Relaxed surfaces of MoWC2 (P-6m2)

Miller indices refer to the conventional cell with roughly a = 2.9 Å, c = 5.7 Å. A slab's termination, or an adsorbate's site, needn't be the most stable one. Unless it was free, the lattice is the bulk crystal's, which may come from another functional.

A (11-20) slab (14 C, 7 Mo and 7 W atoms), relaxed in r2SCAN:
28
Lattice="5.0441 0 0 0 5.6528 0 0 0 23.4766" pbc="T T F"
Mo 0.087 0 7.458
C 1.554 1.409 7.535
W 0.105 2.826 7.48
C 1.554 4.244 7.535
Mo 2.528 0 8.831
C 4.194 1.412 8.822
W 2.531 2.826 8.82
C 4.194 4.241 8.822
Mo 0.009 0 10.287
C 1.691 1.415 10.292
W 0.009 2.826 10.288
C 1.691 4.237 10.292
Mo 2.539 0 11.738
C 4.218 1.415 11.738
W 2.538 2.826 11.738
C 4.218 4.238 11.738
Mo 0.009 0 13.189
C 1.691 1.415 13.184
W 0.009 2.826 13.189
C 1.691 4.237 13.184
Mo 2.528 0 14.646
C 4.194 1.412 14.655
W 2.531 2.826 14.657
C 4.194 4.241 14.655
C 1.554 1.409 15.941
C 1.554 4.244 15.941
Mo 0.087 0 16.019
W 0.105 2.826 15.997

A (11-20) slab with Mo2 beyond the crystal's formula (28 C, 16 Mo and 14 W atoms), relaxed in r2SCAN:
58
Lattice="5.0441 0 0 0 11.3057 0 0 0 24.9327" pbc="T T F"
Mo 0.075 0.055 7.522
W 0.114 2.826 7.491
Mo 0.075 5.598 7.522
C 1.577 1.367 7.556
C 1.577 4.286 7.556
C 4.223 1.39 8.82
W 2.534 2.826 8.807
C 4.223 4.263 8.82
C 4.111 7.014 8.844
C 4.111 9.945 8.844
Mo 2.499 0.019 8.877
Mo 2.499 5.634 8.877
W 2.589 8.479 8.9
W 5.038 8.479 10.209
C 1.699 1.426 10.31
W 0.01 2.826 10.291
C 1.699 4.227 10.31
Mo 5.037 5.662 10.297
C 1.668 7.085 10.256
C 1.668 9.873 10.256
Mo 5.037 11.297 10.297
C 4.211 1.41 11.739
W 2.538 2.826 11.738
C 4.211 4.243 11.739
Mo 2.526 5.658 11.749
C 4.211 7.082 11.735
W 2.525 8.479 11.738
C 4.211 9.876 11.735
Mo 2.526 11.3 11.749
C 1.689 1.41 13.194
W 0.016 2.826 13.195
C 1.689 4.243 13.194
Mo 0.004 5.658 13.184
C 1.689 7.082 13.197
W 0.003 8.479 13.195
C 1.689 9.876 13.197
Mo 0.004 11.3 13.184
C 4.221 1.426 14.623
W 2.532 2.826 14.642
C 4.221 4.227 14.623
Mo 2.515 5.662 14.636
Mo 2.515 11.297 14.636
C 4.19 7.085 14.677
W 2.516 8.479 14.724
C 4.19 9.873 14.677
W 0.067 8.479 16.033
Mo 5.021 0.019 16.056
C 1.701 1.39 16.112
W 0.012 2.826 16.126
C 1.701 4.263 16.112
Mo 5.021 5.634 16.056
C 1.588 7.014 16.089
C 1.588 9.945 16.089
Mo 2.597 0.055 17.411
C 4.099 1.367 17.377
W 2.636 2.826 17.442
C 4.099 4.286 17.377
Mo 2.597 5.598 17.411

A (11-20) slab with MoW beyond the crystal's formula (30 C, 16 Mo and 16 W atoms), relaxed in r2SCAN:
62
Lattice="5.0441 0 0 0 11.3057 0 0 0 24.9327" pbc="T T F"
Mo 0.086 5.65 7.448
W 0.107 2.861 7.539
C 1.59 4.212 7.517
W 0.099 8.487 7.473
C 1.582 9.926 7.527
Mo 0.096 11.256 7.502
C 1.543 7.062 7.555
C 4.17 1.413 8.759
W 2.5 2.85 8.832
C 4.199 4.226 8.811
Mo 2.522 5.656 8.818
C 4.191 7.064 8.813
W 2.523 8.476 8.813
C 4.194 9.906 8.818
Mo 2.5 11.286 8.834
Mo 5.042 0 10.288
C 1.671 1.416 10.257
W 5.042 2.825 10.294
C 1.69 4.237 10.3
Mo 0.005 5.655 10.288
C 1.686 7.069 10.285
W 0.002 8.478 10.29
C 1.689 9.893 10.297
Mo 2.524 0.004 11.737
C 4.199 1.413 11.74
W 2.523 2.825 11.739
C 4.207 4.241 11.741
Mo 2.53 5.654 11.735
C 4.206 7.068 11.744
W 2.529 8.48 11.736
C 4.207 9.892 11.741
Mo 0.002 0.004 13.196
C 1.677 1.413 13.193
W 0.001 2.825 13.194
C 1.685 4.241 13.191
Mo 0.008 5.654 13.198
C 1.684 7.068 13.189
W 0.007 8.48 13.197
C 1.685 9.892 13.192
Mo 2.52 0 14.645
W 2.52 2.825 14.639
C 4.212 4.237 14.633
Mo 2.527 5.655 14.644
C 4.208 7.069 14.648
W 2.524 8.478 14.643
C 4.211 9.893 14.636
C 4.193 1.416 14.675
W 5.022 2.85 16.101
C 1.677 4.226 16.122
Mo 0 5.656 16.115
C 1.669 7.064 16.119
W 0.001 8.476 16.12
C 1.672 9.906 16.115
Mo 5.022 11.286 16.099
C 1.648 1.413 16.173
W 2.629 2.861 17.394
C 4.112 4.212 17.416
C 4.066 7.062 17.377
C 4.104 9.926 17.406
Mo 2.618 11.256 17.431
Mo 2.608 5.65 17.484
W 2.621 8.487 17.459

A (11-20) slab with C2Mo2 beyond the crystal's formula (30 C, 16 Mo and 14 W atoms), relaxed in r2SCAN:
60
Lattice="5.0441 0 0 0 11.3057 0 0 0 24.9327" pbc="T T F"
Mo 0.182 5.514 7.456
W 0.101 8.499 7.5
C 1.583 9.95 7.547
Mo 0.086 11.255 7.526
C 1.503 4.139 7.641
C 1.523 7.046 7.561
C 4.137 1.366 8.804
W 2.574 2.846 8.85
C 4.196 7.062 8.813
W 2.527 8.479 8.814
C 4.213 9.916 8.82
C 4.13 4.318 8.93
Mo 2.524 5.663 8.857
Mo 2.503 11.292 8.878
C 1.675 1.451 10.244
W 0.001 2.831 10.229
Mo 5.041 0.017 10.293
C 1.688 4.232 10.301
Mo 0.006 5.657 10.289
C 1.703 7.089 10.295
W 0.009 8.483 10.289
C 1.705 9.89 10.311
Mo 2.534 0.015 11.745
C 4.221 1.437 11.727
W 2.527 2.835 11.74
C 4.216 4.24 11.733
C 4.217 7.077 11.741
W 2.541 8.488 11.738
C 4.217 9.906 11.74
Mo 2.537 5.659 11.751
Mo 0.012 0.015 13.188
C 1.699 1.437 13.206
W 0.005 2.835 13.192
C 1.694 4.24 13.2
Mo 0.015 5.659 13.182
C 1.695 7.077 13.191
W 0.019 8.488 13.194
C 1.695 9.906 13.193
Mo 2.519 0.017 14.64
C 4.21 4.232 14.632
Mo 2.528 5.657 14.644
C 4.225 7.089 14.638
W 2.531 8.483 14.643
C 4.227 9.89 14.622
C 4.197 1.451 14.689
W 2.523 2.831 14.704
C 1.608 4.318 16.003
C 1.615 1.366 16.129
W 0.052 2.846 16.083
Mo 0.001 5.663 16.076
C 1.674 7.062 16.12
W 0.005 8.479 16.119
C 1.691 9.916 16.113
Mo 5.025 11.292 16.055
C 4.025 4.139 17.291
C 4.045 7.046 17.372
W 2.623 8.499 17.433
C 4.105 9.95 17.386
Mo 2.608 11.255 17.407
Mo 2.704 5.514 17.477

A (11-20) slab with MoW beyond the crystal's formula (30 C, 16 Mo and 16 W atoms), relaxed in r2SCAN:
62
Lattice="5.0441 0 0 0 11.3057 0 0 0 26.3888" pbc="T T F"
C 1.635 4.247 7.524
Mo 0.081 5.541 7.52
W 0.103 2.902 7.573
C 4.135 1.471 8.814
C 4.12 6.997 8.849
Mo 2.586 -0.001 8.89
W 2.501 2.847 8.864
C 4.232 4.237 8.851
Mo 2.509 5.632 8.869
W 2.615 8.469 8.919
C 4.044 9.9 8.974
Mo 5.04 0.006 10.241
W 5.039 8.48 10.236
C 1.673 9.893 10.241
C 1.671 1.425 10.274
W 5.039 2.82 10.317
C 1.703 4.24 10.336
Mo 5.041 5.661 10.306
C 1.662 7.063 10.267
Mo 2.523 0.004 11.73
C 4.203 1.404 11.74
C 4.211 4.242 11.748
C 4.204 7.085 11.739
W 2.524 8.48 11.731
C 4.217 9.893 11.733
W 2.524 2.823 11.753
Mo 2.524 5.659 11.75
C 1.681 1.408 13.194
W 0.002 2.824 13.194
C 1.681 4.244 13.194
Mo 0.004 5.66 13.194
C 1.683 7.08 13.194
W 0.009 8.487 13.194
C 1.701 9.894 13.194
Mo 0.01 11.303 13.194
C 4.203 1.404 14.649
W 2.524 2.823 14.636
C 4.211 4.242 14.641
Mo 2.524 5.659 14.638
Mo 2.523 0.004 14.659
C 4.204 7.085 14.65
W 2.524 8.48 14.658
C 4.217 9.893 14.655
Mo 5.04 0.006 16.147
C 1.671 1.425 16.115
W 5.039 2.82 16.072
C 1.703 4.24 16.053
Mo 5.041 5.661 16.082
C 1.662 7.063 16.122
C 1.673 9.893 16.148
W 5.039 8.48 16.152
C 4.044 9.9 17.415
Mo 2.586 -0.001 17.499
W 2.501 2.847 17.525
C 4.232 4.237 17.538
Mo 2.509 5.632 17.52
C 4.12 6.997 17.54
W 2.615 8.469 17.47
C 4.135 1.471 17.575
W 0.103 2.902 18.816
C 1.635 4.247 18.865
Mo 0.081 5.541 18.869

A (11-20) slab with Mo2 beyond the crystal's formula (28 C, 16 Mo and 14 W atoms), relaxed in r2SCAN:
58
Lattice="5.0441 0 0 0 11.3057 0 0 0 26.3888" pbc="T T F"
Mo 0.114 0 7.674
C 4.196 1.357 8.788
C 4.196 9.949 8.788
Mo 2.475 0 8.893
W 2.612 2.834 8.919
Mo 2.587 5.653 8.904
W 2.612 8.472 8.919
C 4.049 4.239 8.983
C 4.049 7.067 8.983
Mo 5.026 0 10.329
C 1.681 1.413 10.296
W 0.001 2.829 10.262
C 1.67 4.214 10.258
Mo 5.036 5.653 10.255
C 1.67 7.092 10.258
W 0.001 8.477 10.262
C 1.681 9.893 10.296
C 4.206 1.426 11.746
W 2.526 2.827 11.736
C 4.212 4.24 11.735
Mo 2.522 5.653 11.734
C 4.212 7.066 11.735
W 2.526 8.479 11.736
C 4.206 9.88 11.746
Mo 2.519 0 11.756
Mo 0.002 0 13.194
C 1.686 1.416 13.194
W 0.01 2.829 13.194
C 1.692 4.24 13.194
Mo 0.011 5.653 13.194
C 1.692 7.065 13.194
W 0.01 8.477 13.194
C 1.686 9.89 13.194
Mo 2.519 0 14.632
C 4.206 1.426 14.642
C 4.206 9.88 14.642
W 2.526 2.827 14.652
C 4.212 4.24 14.654
Mo 2.522 5.653 14.655
C 4.212 7.066 14.654
W 2.526 8.479 14.652
Mo 5.026 0 16.06
C 1.681 1.413 16.093
W 0.001 2.829 16.127
C 1.67 4.214 16.131
Mo 5.036 5.653 16.133
C 1.67 7.092 16.131
W 0.001 8.477 16.127
C 1.681 9.893 16.093
C 4.049 4.239 17.406
C 4.049 7.067 17.406
Mo 2.475 0 17.495
W 2.612 2.834 17.47
Mo 2.587 5.653 17.485
W 2.612 8.472 17.47
C 4.196 1.357 17.601
C 4.196 9.949 17.601
Mo 0.114 0 18.715

A (11-20) slab with W2 beyond the crystal's formula (28 C, 14 Mo and 16 W atoms), relaxed in r2SCAN:
58
Lattice="5.0441 0 0 0 11.3057 0 0 0 24.9327" pbc="T T F"
Mo 0.107 5.653 7.45
W 0.102 2.825 7.587
C 1.574 4.207 7.55
C 1.574 7.099 7.55
W 0.102 8.481 7.587
C 4.122 1.447 8.813
C 4.222 4.216 8.803
Mo 2.534 5.653 8.811
C 4.222 7.089 8.803
C 4.122 9.859 8.813
Mo 2.553 0 8.856
W 2.497 2.853 8.863
W 2.497 8.453 8.863
Mo 5.039 0 10.215
C 1.675 1.398 10.257
W 5.034 2.819 10.306
C 1.693 4.248 10.31
Mo 0.01 5.653 10.287
C 1.693 7.058 10.31
W 5.034 8.487 10.306
C 1.675 9.907 10.257
Mo 2.524 0 11.731
C 4.209 1.399 11.735
W 2.523 2.82 11.746
C 4.206 4.236 11.738
Mo 2.533 5.653 11.737
C 4.206 7.07 11.738
W 2.523 8.485 11.746
C 4.209 9.906 11.735
Mo 0.002 0 13.202
C 1.686 1.399 13.198
W 0 2.82 13.187
C 1.684 4.236 13.194
Mo 0.011 5.653 13.196
C 1.684 7.07 13.194
W 0 8.485 13.187
C 1.686 9.906 13.198
W 2.512 2.819 14.627
C 4.215 4.248 14.622
Mo 2.532 5.653 14.646
C 4.215 7.058 14.622
W 2.512 8.487 14.627
Mo 2.517 0 14.717
C 4.198 1.398 14.676
C 4.198 9.907 14.676
Mo 0.031 0 16.076
C 1.6 1.447 16.119
W 5.019 2.853 16.07
C 1.7 4.216 16.13
Mo 0.012 5.653 16.122
C 1.7 7.089 16.13
W 5.019 8.453 16.07
C 1.6 9.859 16.119
W 2.624 2.825 17.346
W 2.624 8.481 17.346
C 4.097 4.207 17.382
C 4.097 7.099 17.382
Mo 2.629 5.653 17.483

A (11-20) slab with MoW beyond the crystal's formula (14 C, 8 Mo and 8 W atoms), relaxed in r2SCAN:
30
Lattice="5.0441 0 0 0 5.6528 0 0 0 24.9327" pbc="T T F"
W 0.107 2.871 7.52
C 1.626 4.244 7.493
Mo 0.099 5.589 7.48
C 4.161 1.413 8.744
W 2.496 2.85 8.826
C 4.197 4.238 8.82
Mo 2.498 5.635 8.824
Mo 5.034 0 10.287
C 1.665 1.418 10.254
W 5.034 2.825 10.294
C 1.69 4.241 10.307
Mo 2.516 0.006 11.736
C 4.19 1.414 11.736
W 2.515 2.825 11.738
C 4.2 4.242 11.739
Mo 5.038 0.006 13.196
C 1.668 1.414 13.196
W 5.037 2.825 13.194
C 1.678 4.242 13.194
Mo 2.512 0 14.645
W 2.512 2.825 14.639
C 4.213 4.241 14.626
C 4.187 1.418 14.679
W 5.018 2.85 16.107
C 1.675 4.238 16.113
Mo 5.02 5.635 16.109
C 1.639 1.413 16.189
W 2.629 2.871 17.413
C 4.148 4.244 17.44
Mo 2.621 5.589 17.453
